Relaxed structures: Fm-3m BaO(100) on Pm-3m KMnF3(100)

5 cells of BaO(100) on 2 of KMnF3(100), with [031] along [001]; the film is strained by −4.8% and −4.8% in the plane and +3.8% along its normal. The learned potential PET-MAD placed the film on the substrate, for up to three pairs of terminations. DFT then relaxed up to 6 Å on each side of the interface, with the rest of the substrate held and the rest of the film rigid, and the same atoms of each slab alone.

The interface (35 Ba, 60 F, 20 K, 20 Mn and 35 O atoms), relaxed in r2SCAN+rVV10:
170
Lattice="5.8731 5.8731 0 -5.8731 5.8731 0 0 0 51.2" pbc="T T F"
F -2.935 2.935 6.543
F -0.009 5.875 6.542
F 5.864 5.875 6.542
F -2.935 8.809 6.543
K 0 2.938 6.756
K -2.93 5.878 6.755
K 2.943 5.878 6.755
K 0 8.811 6.756
F -1.469 1.468 8.548
Mn 2.935 2.936 8.489
F -4.404 4.408 8.543
F -1.467 4.405 8.546
F 1.469 4.408 8.543
F 4.406 4.405 8.546
Mn -0.001 5.872 8.488
Mn 5.872 5.872 8.488
F -4.403 7.34 8.546
F -1.469 7.341 8.548
F 1.47 7.34 8.546
Mn 2.935 8.809 8.489
K -0.002 2.937 10.534
F 2.935 2.936 10.482
F -5.871 5.873 10.48
K -2.939 5.874 10.532
F 0.002 5.873 10.48
K 2.934 5.874 10.532
K -0.002 8.81 10.534
F 2.935 8.809 10.482
Mn 0 0 12.456
F -1.468 1.468 12.456
F 1.468 1.468 12.456
Mn -2.937 2.937 12.456
Mn 2.937 2.937 12.456
F -4.405 4.405 12.456
F -1.468 4.405 12.456
F 1.468 4.405 12.456
F 4.405 4.405 12.456
Mn 0 5.873 12.456
F -1.468 7.341 12.456
F 1.468 7.341 12.456
F 0 0 14.532
F -2.937 2.937 14.532
K 0 2.937 14.532
F 2.937 2.937 14.532
K -2.937 5.873 14.532
F 0 5.873 14.532
K 2.936 5.873 14.532
K 0 8.81 14.532
Mn 0 0 16.608
F -1.468 1.468 16.608
F 1.468 1.468 16.608
Mn -2.937 2.937 16.608
Mn 2.937 2.937 16.608
F -4.405 4.405 16.608
F -1.468 4.405 16.608
F 1.468 4.405 16.608
F 4.405 4.405 16.608
Mn 0 5.873 16.608
F -1.468 7.341 16.608
F 1.468 7.341 16.608
F 0 0 18.685
F -2.937 2.937 18.685
K 0 2.937 18.685
F 2.937 2.937 18.685
K -2.937 5.873 18.685
F 0 5.873 18.685
K 2.936 5.873 18.685
K 0 8.81 18.685
F -1.417 1.473 20.706
Mn 2.905 2.935 20.735
F 1.413 4.391 20.701
F 1.483 7.337 20.743
F -1.488 10.241 20.652
Mn -0.01 11.697 20.722
Mn -2.903 2.904 20.791
F -1.471 4.422 20.812
Mn 0.002 5.891 20.796
F -4.398 7.286 20.783
F -1.483 7.345 20.815
F 1.492 10.236 20.78
K -2.914 5.784 22.744
F -0.144 11.459 22.748
K -0.072 2.995 22.771
F 2.688 3.079 22.778
K 0.116 8.702 22.805
K 2.837 5.893 22.934
F 0.094 6.028 22.911
F 3.098 8.632 22.89
F -1.452 4.554 24.616
F -4.27 4.325 24.704
F -1.825 7.344 24.678
Mn -0.019 11.373 24.725
Mn 2.616 2.869 24.76
F -4.546 7.11 24.776
F 4.479 6.975 24.868
F 1.309 4.364 24.981
F 1.566 7.424 24.955
F -1.56 10.028 24.975
Mn -2.567 2.843 25.065
Mn -0.119 6.147 25.078
Ba -3.083 5.581 26.835
O -2.086 3.058 27.022
O -0.519 6.439 27.047
Ba 0.534 4.122 27.591
Ba -1.703 9.032 27.58
Ba -0.736 0.79 27.657
Ba 1.628 7.753 27.71
O 1.871 1.934 27.789
O 0.574 10.319 27.804
O 2.863 5.403 27.987
O -0.682 0.795 30.347
O 0.469 4.201 30.323
O -1.713 8.91 30.305
Ba 1.763 1.857 30.395
Ba 0.585 10.202 30.432
Ba 2.876 5.354 30.533
Ba -0.645 6.572 30.485
O 1.688 7.759 30.471
Ba -1.864 3.086 30.562
O -2.913 5.425 30.768
Ba -0.638 0.727 33.368
O 1.712 1.902 33.368
O -1.812 3.076 33.368
Ba 0.537 4.251 33.368
Ba -2.987 5.426 33.368
O 2.886 5.426 33.368
O -0.638 6.6 33.368
Ba 1.712 7.775 33.368
Ba -1.812 8.949 33.368
O 0.537 10.124 33.368
O -0.638 0.727 36.231
Ba 1.712 1.902 36.231
Ba -1.812 3.076 36.231
O 0.537 4.251 36.231
O -2.987 5.426 36.231
Ba 2.886 5.426 36.231
Ba -0.638 6.6 36.231
O 1.712 7.775 36.231
O -1.812 8.949 36.231
Ba 0.537 10.124 36.231
Ba -0.638 0.727 39.094
O 1.712 1.902 39.094
O -1.812 3.076 39.094
Ba 0.537 4.251 39.094
Ba -2.987 5.426 39.094
O 2.886 5.426 39.094
O -0.638 6.6 39.094
Ba 1.712 7.775 39.094
Ba -1.812 8.949 39.094
O 0.537 10.124 39.094
O -0.637 0.73 42.046
Ba 1.712 1.903 41.969
Ba -1.812 3.077 41.969
O 0.538 4.254 42.046
O -2.986 5.428 42.046
Ba 2.886 5.426 41.969
Ba -0.637 6.601 41.969
O 1.712 7.777 42.046
O -1.811 8.952 42.046
Ba 0.537 10.125 41.969
O 1.715 1.897 44.621
O -1.808 3.072 44.621
O 2.89 5.421 44.621
O -0.634 6.596 44.621
O 0.541 10.12 44.621
Ba -0.635 0.726 44.835
Ba 0.539 4.249 44.835
Ba -2.985 5.424 44.835
Ba 1.714 7.773 44.835
Ba -1.81 8.948 44.835

The strained slab of Fm-3m BaO(100) alone (35 Ba and 35 O atoms), relaxed in r2SCAN+rVV10:
70
Lattice="5.8731 5.8731 0 -5.8731 5.8731 0 0 0 30.24" pbc="T T F"
Ba -0.663 0.669 6.517
Ba 0.511 4.193 6.517
Ba -3.013 5.367 6.517
Ba 1.686 7.716 6.518
Ba -1.838 8.891 6.517
O 1.686 1.843 6.734
O -1.838 3.018 6.734
O 2.861 5.367 6.734
O -0.664 6.541 6.734
O 0.511 10.066 6.734
O -0.663 0.669 9.227
O 0.511 4.193 9.228
O -3.013 5.367 9.229
O 1.686 7.717 9.225
O -1.838 8.891 9.227
Ba 1.686 1.844 9.371
Ba -1.838 3.018 9.371
Ba 2.86 5.367 9.371
Ba -0.663 6.542 9.371
Ba 0.511 10.066 9.371
Ba -0.664 0.67 12.259
O 1.685 1.844 12.259
O -1.839 3.019 12.259
Ba 0.511 4.193 12.259
Ba -3.013 5.368 12.259
O 2.86 5.368 12.259
O -0.664 6.543 12.259
Ba 1.685 7.717 12.259
Ba -1.839 8.892 12.259
O 0.511 10.066 12.259
O -0.664 0.67 15.122
Ba 1.685 1.844 15.122
Ba -1.839 3.019 15.122
O 0.511 4.193 15.122
O -3.013 5.368 15.122
Ba 2.86 5.368 15.122
Ba -0.664 6.543 15.122
O 1.685 7.717 15.122
O -1.839 8.892 15.122
Ba 0.511 10.066 15.122
Ba -0.664 0.67 17.984
O 1.685 1.844 17.984
O -1.839 3.019 17.984
Ba 0.511 4.193 17.984
Ba -3.013 5.368 17.984
O 2.86 5.368 17.984
O -0.664 6.543 17.984
Ba 1.685 7.717 17.984
Ba -1.839 8.892 17.984
O 0.511 10.066 17.984
O -0.663 0.672 20.937
Ba 1.685 1.845 20.86
Ba -1.838 3.02 20.86
O 0.511 4.196 20.937
O -3.013 5.371 20.937
Ba 2.86 5.369 20.86
Ba -0.664 6.543 20.86
O 1.686 7.72 20.937
O -1.838 8.895 20.937
Ba 0.511 10.067 20.86
O 1.689 1.84 23.512
O -1.835 3.014 23.512
O 2.864 5.364 23.512
O -0.66 6.538 23.512
O 0.514 10.062 23.512
Ba -0.662 0.668 23.726
Ba 0.513 4.192 23.726
Ba -3.011 5.366 23.726
Ba 1.687 7.716 23.726
Ba -1.836 8.89 23.726

The interface (35 Ba, 60 F, 20 K, 20 Mn and 35 O atoms), relaxed in r2SCAN+rVV10:
170
Lattice="5.8731 5.8731 0 -5.8731 5.8731 0 0 0 51.84" pbc="T T F"
F -1.467 1.469 6.802
F 1.468 1.473 6.804
F -4.409 4.411 6.803
F -1.472 4.406 6.803
F 1.464 4.411 6.803
F 4.401 4.406 6.803
F -1.467 7.342 6.802
F 1.468 7.346 6.804
Mn -0.002 0.001 6.855
Mn 2.934 2.937 6.855
Mn -0.002 5.874 6.855
Mn 2.934 8.81 6.855
K 0 2.944 8.746
K -2.933 5.876 8.743
K 2.941 5.876 8.743
K 0 8.817 8.746
F 2.935 2.936 8.814
F -0.003 5.873 8.814
F 5.87 5.873 8.814
F 2.935 8.809 8.814
F 1.467 1.47 10.785
Mn 2.934 2.935 10.788
F -4.405 4.409 10.784
F -1.466 4.403 10.785
F 1.468 4.409 10.784
Mn -0.002 5.872 10.788
Mn 5.872 5.872 10.788
F -1.47 7.341 10.785
F 1.467 7.343 10.785
F 4.403 7.341 10.785
Mn 2.934 8.809 10.788
F -1.466 10.276 10.785
F 0 0 12.756
F -2.937 2.937 12.756
K 0 2.937 12.756
F 2.937 2.937 12.756
K -2.937 5.873 12.756
F 0 5.873 12.756
K 2.936 5.873 12.756
K 0 8.81 12.756
Mn 0 0 14.833
F -1.468 1.468 14.833
F 1.468 1.468 14.833
Mn -2.937 2.937 14.833
Mn 2.937 2.937 14.833
F -4.405 4.405 14.833
F -1.468 4.405 14.833
F 1.468 4.405 14.833
F 4.405 4.405 14.833
Mn 0 5.873 14.833
F -1.468 7.341 14.833
F 1.468 7.341 14.833
F 0 0 16.909
F -2.937 2.937 16.909
K 0 2.937 16.909
F 2.937 2.937 16.909
K -2.937 5.873 16.909
F 0 5.873 16.909
K 2.936 5.873 16.909
K 0 8.81 16.909
Mn 0 0 18.985
F -1.468 1.468 18.985
F 1.468 1.468 18.985
Mn -2.937 2.937 18.985
Mn 2.937 2.937 18.985
F -4.405 4.405 18.985
F -1.468 4.405 18.985
F 1.468 4.405 18.985
F 4.405 4.405 18.985
Mn 0 5.873 18.985
F -1.468 7.341 18.985
F 1.468 7.341 18.985
K 0.002 2.936 21.021
K -2.937 5.877 21.006
K 2.936 5.87 21.005
K -0.005 8.81 21.006
F -0.047 5.921 21.054
F -2.886 8.846 21.058
F 2.893 8.774 21.052
F 0.03 11.7 21.056
F -1.513 4.391 23.005
F 1.456 4.451 22.989
F -4.36 7.349 22.996
F 4.413 7.297 23.005
Mn 2.916 2.986 23.142
Mn -5.825 5.891 23.136
Mn -0.051 5.855 23.134
F 1.435 7.321 23.119
F -1.488 7.375 23.137
Mn 2.951 8.76 23.127
F 1.477 10.238 23.126
F -1.426 10.284 23.14
K 0.019 8.778 24.845
K -2.953 5.846 24.919
K 2.965 5.878 24.917
K -0.008 2.961 25.078
F 2.779 3.196 25.191
F -0.243 5.756 25.187
F -5.643 6.016 25.187
F 3.041 8.588 25.183
O -0.044 3.013 27.942
Ba 2.34 4.127 27.941
Ba -1.145 5.408 27.941
Ba -4.8 6.503 27.93
Ba 3.438 7.783 27.925
O -3.567 4.247 28.186
O 4.594 5.376 28.196
O 1.182 6.558 28.202
O -2.386 7.663 28.212
Ba -0.052 8.903 28.183
O 2.303 4.156 30.715
O -1.181 5.365 30.729
O -4.78 6.542 30.735
O -0.045 8.895 30.725
Ba -0.045 3.016 30.771
Ba -3.544 4.226 30.845
Ba 4.621 5.394 30.848
Ba 1.162 6.522 30.849
O 3.48 7.756 30.768
Ba -2.417 7.685 30.852
O -0.044 3.02 33.716
O -3.568 4.195 33.716
Ba 2.305 4.195 33.716
Ba -1.219 5.369 33.716
O 4.654 5.369 33.716
Ba -4.742 6.544 33.716
O 1.131 6.544 33.716
O -2.393 7.718 33.716
Ba 3.48 7.718 33.716
Ba -0.044 8.893 33.716
Ba -0.044 3.02 36.578
Ba -3.568 4.195 36.578
O 2.305 4.195 36.578
O -1.219 5.369 36.578
Ba 4.654 5.369 36.578
O -4.742 6.544 36.578
Ba 1.131 6.544 36.578
Ba -2.393 7.718 36.578
O 3.48 7.718 36.578
O -0.044 8.893 36.578
O -0.044 3.02 39.441
O -3.568 4.195 39.441
Ba 2.305 4.195 39.441
Ba -1.219 5.369 39.441
O 4.654 5.369 39.441
Ba -4.742 6.544 39.441
O 1.131 6.544 39.441
O -2.393 7.718 39.441
Ba 3.48 7.718 39.441
Ba -0.044 8.893 39.441
Ba -0.044 3.021 42.317
Ba -3.568 4.195 42.317
Ba 4.655 5.37 42.317
Ba 1.131 6.545 42.317
Ba -2.393 7.719 42.317
O 2.306 4.197 42.394
O -1.218 5.372 42.394
O -4.742 6.546 42.394
O 3.48 7.721 42.394
O -0.043 8.896 42.394
O -0.04 3.016 44.969
O -3.564 4.19 44.969
O 4.658 5.365 44.969
O 1.134 6.539 44.969
O -2.39 7.714 44.969
Ba 2.307 4.193 45.183
Ba -1.216 5.368 45.183
Ba -4.74 6.542 45.183
Ba 3.482 7.717 45.183
Ba -0.042 8.891 45.183
